Relaxed structures from a DFT study of a Si vacancy near the interface of Si3N4 on Si(001)

They can include metastable forms and reference structures, such as a clean host or a free molecule. Learned potentials proposed many of the starting structures, and made any amorphous part.

A periodic cell (H36N144Si325, charge -1, net moment 1 μB), relaxed in HSE06:
505
Lattice="11.5491 11.5491 0 -11.5491 11.5491 0 0.5542 0.4135 28.1478" pbc="T T T"
H 2.433 7.78 0.034
Si 6.55 8.939 0.041
Si -5.011 8.966 0.041
N -4.672 15.11 0.015
N 6.914 15.101 0.015
N 6.536 10.625 0.092
N -5.041 10.658 0.128
N -0.118 16.569 0.109
N -0.011 4.828 0.19
H 0.113 17.545 0.248
H 0.328 5.774 0.3
N 4.083 15.494 0.469
N -7.46 11.797 0.585
N 4.177 11.785 0.578
Si 9.734 11.965 0.691
N -7.491 15.438 0.676
Si -1.833 12.005 0.807
Si -1.833 20.006 0.942
Si -1.562 4.509 0.975
Si -1.829 8.467 0.982
Si -1.598 16.112 0.991
Si -9.139 11.537 1.113
Si 2.525 15.035 1.153
Si 5.7 15.369 1.207
Si 2.572 11.537 1.254
Si -5.817 15.367 1.273
Si 1.196 2.065 1.443
Si -5.961 11.443 1.42
Si 5.678 11.434 1.399
Si 2.818 19.349 1.37
Si 2.875 7.719 1.456
Si -6.335 7.862 1.575
Si 5.256 7.855 1.616
Si -1.273 2.314 2.021
Si 2.876 3.596 2.02
Si -1.534 13.926 2.217
Si -1.695 6.36 2.376
Si 9.675 10.228 2.44
Si 2.159 17.261 2.356
Si -1.745 17.954 2.379
Si -5.62 5.835 2.508
Si -1.896 10.211 2.496
Si -9.409 9.742 2.598
Si 2.198 9.669 2.623
Si -5.481 13.491 2.591
Si 6.144 13.485 2.563
Si -5.602 17.394 2.584
Si 2.272 5.803 2.719
Si 2.342 13.384 2.721
Si -5.829 9.718 2.941
Si 5.763 9.728 2.952
Si -3.449 13.734 3.74
Si 8.274 13.706 3.694
Si 0.222 17.67 3.71
Si 0.19 5.992 3.839
Si -3.613 6.064 3.762
Si 0.12 9.893 3.793
Si 0.259 13.733 3.792
Si -7.45 13.884 3.816
Si -3.612 17.645 3.811
Si 0.108 21.604 3.812
Si 7.883 9.9 3.946
Si 4.005 17.391 3.886
Si -3.712 9.89 3.958
Si 4.257 13.543 4.043
Si 4.134 5.966 4.113
Si 3.892 9.832 4.247
Si -7.718 9.864 4.205
Si 0.202 3.888 5.075
Si -3.523 4.083 5.096
Si -3.574 15.66 5.134
Si 0.222 15.707 5.109
Si 0.194 19.58 5.127
Si 0.195 0.517 5.154
Si -3.664 7.915 5.229
Si 0.181 7.935 5.179
Si 0.19 11.806 5.197
Si -3.633 11.863 5.23
Si 7.979 11.861 5.234
Si -7.587 7.802 5.298
Si 7.907 7.95 5.258
Si -7.657 11.944 5.274
Si 4.101 15.538 5.293
Si -7.426 15.602 5.405
Si 4.043 7.874 5.451
Si 4.06 11.763 5.508
Si -1.645 4.074 6.526
Si -5.619 11.875 6.545
Si -1.676 15.645 6.526
Si 6.087 15.617 6.532
Si 2.062 4.058 6.554
Si -5.601 7.899 6.571
Si -1.725 7.898 6.575
Si 2.046 7.897 6.645
Si -9.545 11.836 6.64
Si -1.718 11.766 6.608
Si 9.895 11.784 6.598
Si -5.454 15.64 6.619
Si 2.108 15.624 6.554
Si -1.691 19.469 6.565
Si 2.042 19.459 6.603
Si 6.025 7.939 6.675
Si 2.047 11.8 6.686
Si 6.076 11.794 6.685
Si -1.723 2.185 7.936
Si -5.548 5.979 7.929
Si -1.71 5.972 7.936
Si -9.44 9.847 7.938
Si -5.602 9.867 7.879
Si -1.709 13.736 7.924
Si -1.703 17.545 7.936
Si 2.084 17.532 7.943
Si 2.072 2.197 7.99
Si 2.077 5.958 7.957
Si 6.018 5.999 7.992
Si -1.728 9.812 7.959
Si 2.089 9.821 7.989
Si 6.036 9.844 8.024
Si 9.847 9.832 7.958
Si -5.548 13.736 7.984
Si 2.065 13.748 7.985
Si 6.015 13.75 7.979
Si 0.164 2.189 9.349
Si -3.642 5.99 9.301
Si 0.186 5.971 9.338
Si 4.034 5.994 9.286
Si -7.507 9.821 9.279
Si -3.687 9.815 9.287
Si 4.049 9.817 9.312
Si -7.517 13.742 9.299
Si -3.617 13.727 9.317
Si 4.037 13.74 9.287
Si 7.932 13.742 9.334
Si -3.618 17.546 9.333
Si 0.196 17.52 9.331
Si 4.041 17.541 9.264
Si 0.214 21.349 9.336
Si 0.184 9.79 9.36
Si 7.942 9.8 9.374
Si 0.164 13.735 9.352
Si 0.191 0.216 10.628
Si -7.509 11.768 10.59
Si -3.643 11.768 10.605
Si 0.184 11.763 10.636
Si 4.037 11.774 10.599
Si 7.917 11.783 10.632
Si -3.657 4.113 10.716
Si 0.186 4.097 10.741
Si 4.022 4.107 10.683
Si -7.507 7.886 10.674
Si -3.68 7.879 10.701
Si 0.196 7.854 10.745
Si 4.036 7.88 10.7
Si -3.65 15.647 10.714
Si 0.185 15.647 10.739
Si 4.019 15.656 10.669
Si 0.209 19.412 10.731
Si 7.902 7.865 10.756
Si -5.584 11.8 11.922
Si 5.964 11.797 11.932
Si -1.737 11.698 11.969
Si 9.827 11.708 11.978
Si -9.422 11.782 11.953
Si 2.123 11.78 11.961
Si -5.616 15.662 12.045
Si 5.927 15.663 12.041
Si -1.736 4.106 12.086
Si 2.129 4.109 12.094
Si -1.752 7.826 12.083
Si -5.615 7.86 12.086
Si 2.136 7.858 12.12
Si 5.937 7.855 12.104
Si -1.735 15.644 12.089
Si 2.13 15.654 12.087
Si -1.72 19.366 12.108
Si 2.146 19.408 12.104
Si 2.162 2.129 13.35
Si -5.556 9.894 13.272
Si 2.09 9.877 13.333
Si 5.987 9.891 13.284
Si -1.733 13.632 13.27
Si 9.824 13.645 13.269
Si -5.653 13.7 13.315
Si 5.891 13.702 13.314
Si 2.092 21.428 13.319
Si -1.74 9.782 13.354
Si 9.811 9.786 13.358
Si 2.156 13.678 13.351
Si 5.895 5.935 13.564
Si -1.743 5.954 13.578
Si 2.152 5.955 13.601
Si -1.734 17.49 13.589
Si 2.155 17.504 13.588
Si 5.893 17.489 13.552
Si -3.686 13.589 14.533
Si 7.866 13.588 14.521
Si 0.195 2.048 14.591
Si -7.489 10.035 14.563
Si 4.057 10.025 14.581
Si 0.189 13.584 14.593
Si -3.675 9.755 14.676
Si 0.172 9.789 14.713
Si 7.873 9.751 14.679
Si 0.176 21.343 14.704
Si -7.512 13.756 14.79
Si 4.032 13.752 14.79
Si -3.728 5.863 14.913
Si -3.725 17.408 14.922
Si 0.217 5.945 14.977
Si 0.226 17.481 14.976
Si 4.034 5.935 15.115
Si 4.034 17.487 15.103
Si -3.695 11.735 15.923
Si 7.854 11.737 15.915
Si -7.427 8.23 15.961
Si 4.12 8.222 15.986
Si 0.104 11.733 16.019
Si 11.653 11.741 16.007
Si 0.176 3.81 16.097
Si -3.769 7.881 16.143
Si -7.529 11.837 16.119
Si 4.014 11.835 16.126
Si -3.687 15.301 16.09
Si 0.171 15.347 16.098
Si 7.866 15.302 16.072
Si 7.77 7.877 16.15
Si 0.298 7.989 16.249
Si 0.295 19.536 16.228
Si -7.551 15.363 16.574
Si 3.995 15.361 16.568
H -1.925 9.813 17.132
H 9.626 9.811 17.116
Si -1.751 3.159 17.271
Si -1.8 8.322 17.305
Si -1.855 12.232 17.279
Si 9.693 12.235 17.269
Si -1.752 14.703 17.283
Si -1.8 19.868 17.287
Si 2.361 8.674 17.414
Si -5.519 11.705 17.383
Si 6.031 11.707 17.377
Si -9.554 11.791 17.386
Si 1.996 11.781 17.407
Si 2.355 20.228 17.378
Si -5.643 8.532 17.454
Si 5.903 8.53 17.48
Si 6.166 14.768 17.636
Si 1.814 3.317 17.732
Si -5.388 14.767 17.658
Si 1.808 14.85 17.73
N -5.465 10.133 18.166
N 6.091 10.14 18.166
N -9.441 10.244 18.236
N 2.118 10.242 18.269
N 6.276 13.104 18.446
N 1.628 1.643 18.465
N -5.277 13.099 18.459
N 1.63 13.184 18.482
N 2.771 18.975 18.526
N 2.778 7.433 18.574
N -5.904 7.37 18.721
H -5.175 6.668 18.792
N 5.644 7.394 18.774
N -1.746 3.995 18.86
N 1.345 4.524 18.949
H 6.394 6.719 18.881
H 0.046 7.196 18.896
H -4.727 10.096 18.877
H 6.833 10.108 18.873
N -1.747 15.526 18.88
N 6.644 15.884 18.933
N 1.33 16.056 18.94
H 0.037 18.73 18.857
N -4.907 15.87 18.965
Si 4.178 6.824 19.448
N -0.403 9.878 19.434
Si -1.605 11.144 19.393
Si 9.935 11.133 19.377
N 4.013 16.636 19.421
Si 4.173 18.37 19.391
N -0.414 21.416 19.419
N 4.02 5.091 19.458
Si 1.355 18.871 19.51
Si 1.361 7.33 19.557
Si -1.713 8.709 19.616
Si -1.722 20.241 19.595
Si -3.326 4.065 19.656
Si -0.219 4.24 19.746
Si -3.328 15.588 19.677
Si 1.254 10.139 19.801
Si -0.222 15.779 19.765
Si 1.247 21.685 19.765
Si 0.784 1.355 20.026
Si 0.791 12.907 20.049
N -2.778 10.069 20.124
N 8.758 10.051 20.097
N -0.867 12.409 20.216
N 10.676 12.392 20.21
Si -5.142 13.228 20.22
Si 6.405 13.238 20.205
Si -6.183 15.839 20.218
Si 5.366 15.842 20.178
Si 2.472 4.887 20.282
Si 2.468 16.432 20.253
H -1.489 13.184 20.411
H 10.058 13.172 20.402
N 1.633 20.267 20.526
N 0.49 2.909 20.635
N 1.639 8.724 20.575
N -3.728 14.147 20.622
N 7.809 14.175 20.599
N -6.451 14.239 20.713
N 5.094 14.248 20.693
N 0.507 14.463 20.665
N 1.738 6.322 20.834
N -9.949 11.521 20.772
N 1.596 11.527 20.809
N 1.734 17.869 20.791
H -7.525 10.233 20.86
H 3.981 10.233 20.879
N -2.229 7.76 20.989
H -5.388 8.666 21.032
H 6.108 8.682 20.984
N -2.267 19.28 20.956
N -3.158 5.051 21.068
N -3.169 16.569 21.087
N 4.149 7.136 21.232
N 4.15 18.703 21.164
N -0.604 5.053 21.256
N -0.611 16.594 21.274
N -5.562 12.096 21.503
N 5.977 12.105 21.491
Si 2.573 19.251 21.503
H -5.032 5.78 21.589
Si 2.573 7.701 21.56
Si -3.174 9.213 21.605
Si 8.332 9.183 21.56
Si -1.951 6.144 21.677
N -4.902 9.219 21.734
N 6.608 9.22 21.687
N -5.782 16.624 21.706
N 5.777 16.643 21.651
H -5.046 17.314 21.661
Si -1.974 17.675 21.677
N 3.078 4.352 21.832
N 3.086 15.916 21.804
N -7.55 10.371 21.87
N 3.981 10.384 21.887
Si -0.316 3.472 22.021
Si -3.254 15.115 22.002
Si 8.292 15.141 21.973
Si 4.874 13.334 22.146
Si -0.306 15.017 22.051
Si -8.902 11.436 22.2
Si 2.65 11.463 22.235
Si -6.672 13.316 22.161
Si 4.28 17.24 22.201
N -1.783 2.758 22.346
Si 4.268 5.661 22.276
Si -5.842 10.558 22.292
Si 5.693 10.561 22.277
N -8.387 13.087 22.357
N 3.162 13.116 22.355
N -1.769 14.303 22.384
H 0.008 20.216 22.44
H 0.081 8.692 22.517
H 10.907 11.558 22.688
Si 2.489 3.069 22.835
H -0.525 11.562 22.825
Si 2.5 14.648 22.831
N -0.28 19.443 23.026
N -0.224 7.915 23.089
N 2.397 19.56 23.094
N 0.803 3.039 23.19
N 2.409 8.037 23.151
N -2.559 9.53 23.235
N 8.923 9.484 23.194
N 0.819 14.577 23.222
N -2.275 6.412 23.403
N -2.337 17.942 23.398
N -9.514 10.749 23.725
N 10.807 11.471 23.697
N -3.558 15.33 23.715
N 7.987 15.343 23.681
Si -1.724 8.068 23.84
N 2.094 10.823 23.809
N -0.656 11.524 23.834
N 8.184 12.461 23.817
N -6.113 13.55 23.813
N 5.426 13.56 23.805
Si -1.78 19.585 23.797
N -3.326 12.475 23.876
Si -2.441 13.945 23.913
Si 9.078 13.926 23.861
N 4.226 17.48 23.908
Si 1.081 18.916 23.901
N 4.203 5.853 24.002
Si 1.118 7.386 23.994
N -5.501 10.796 24.007
N 6.033 10.785 23.993
Si 9.165 11.028 24.125
N 1.36 17.285 24.094
N 1.37 5.755 24.224
Si -2.316 11.068 24.199
H 4.41 7.873 24.308
Si 2.658 9.231 24.332
H 4.409 19.453 24.268
Si 2.632 20.744 24.282
N 3.061 3.445 24.384
Si 6.561 12.399 24.425
N 3.086 15.059 24.368
Si -3.156 5.31 24.459
Si -4.966 12.405 24.451
Si -3.192 16.851 24.493
H 0.619 16.775 24.566
Si 0.7 22.975 24.646
H 0.607 5.246 24.668
N -7.278 8.82 24.685
N 4.284 8.789 24.728
Si 2.841 16.73 24.745
Si 0.402 2.672 24.794
Si 2.817 5.092 24.841
Si 0.807 11.537 24.786
N -4.501 6.281 24.883
Si 0.445 14.284 24.85
N -1.303 2.461 25.028
Si 5.5 17.176 25.013
N -4.561 17.769 24.959
Si 5.457 5.524 25.13
N -1.263 14.067 25.074
Si -7.109 14.258 25.08
Si 4.467 14.325 25.066
Si -6.002 9.745 25.294
Si 5.544 9.742 25.297
N 1.367 19.925 25.285
N 1.25 1.345 25.353
N 1.405 8.432 25.354
N 1.306 13.029 25.546
N -1.518 19.87 25.518
N -1.453 8.4 25.566
N 8.737 10.769 25.792
N 5.239 15.674 25.779
N 0.387 3.985 25.894
N -2.749 10.83 25.871
N -6.341 15.56 25.885
N 0.411 15.615 25.925
N -2.41 4.877 25.971
N -2.416 16.447 26.01
N 0.203 22.18 26.03
Si -1.267 3.665 26.214
N 0.353 10.717 26.16
N -4.991 12.54 26.193
N 6.562 12.535 26.161
Si 0.047 20.505 26.192
N -4.564 8.825 26.285
N 6.932 8.784 26.3
Si 0.11 9.044 26.277
Si 8.772 9.169 26.329
N -7.677 13.146 26.255
N 3.931 13.269 26.317
Si -1.237 15.273 26.256
Si -4.762 7.058 26.441
Si -2.734 9.22 26.372
Si 6.712 7.012 26.507
N 4.736 10.569 26.522
N 2.831 16.872 26.485
N 2.812 5.07 26.604
N -6.767 10.517 26.574
N 5.209 18.052 26.561
N 5.161 6.375 26.681
Si -9.321 12.987 26.761
H -7.576 10.04 26.944
H 4.024 10.032 26.995
Si -3.562 11.937 27.048
Si 7.984 11.892 26.982
Si -6.523 12.137 27.016
Si 5.042 12.168 27.002
Si 2.321 13.264 26.957
Si 4.462 16.596 27.068
Si 1.411 4.294 27.222
Si 4.424 4.893 27.223
Si 1.439 16.113 27.173
H -1.386 3.21 27.596
H -1.315 14.794 27.636
Si -2.901 5.09 27.653
N -3.714 6.581 27.667
Si -2.938 16.649 27.683
N -3.76 18.13 27.727
Si 0.418 22.498 27.713
N 1.729 2.72 27.831
Si 0.453 11.082 27.838
N -9.475 11.565 27.775
N 9.046 12.819 27.811
N -2.519 12.862 27.918
N 0.024 20.713 27.95
N 8.83 8.995 28.044
N 0.045 9.264 28.036
N 2.046 11.89 28.021
N 2.095 14.734 27.956
H -3.167 7.325 28.085
N -2.721 9.019 28.085
H 7.783 14.542 28.093
H -3.791 14.553 28.116
H -3.171 18.878 28.076
H 3.008 19.911 28.081
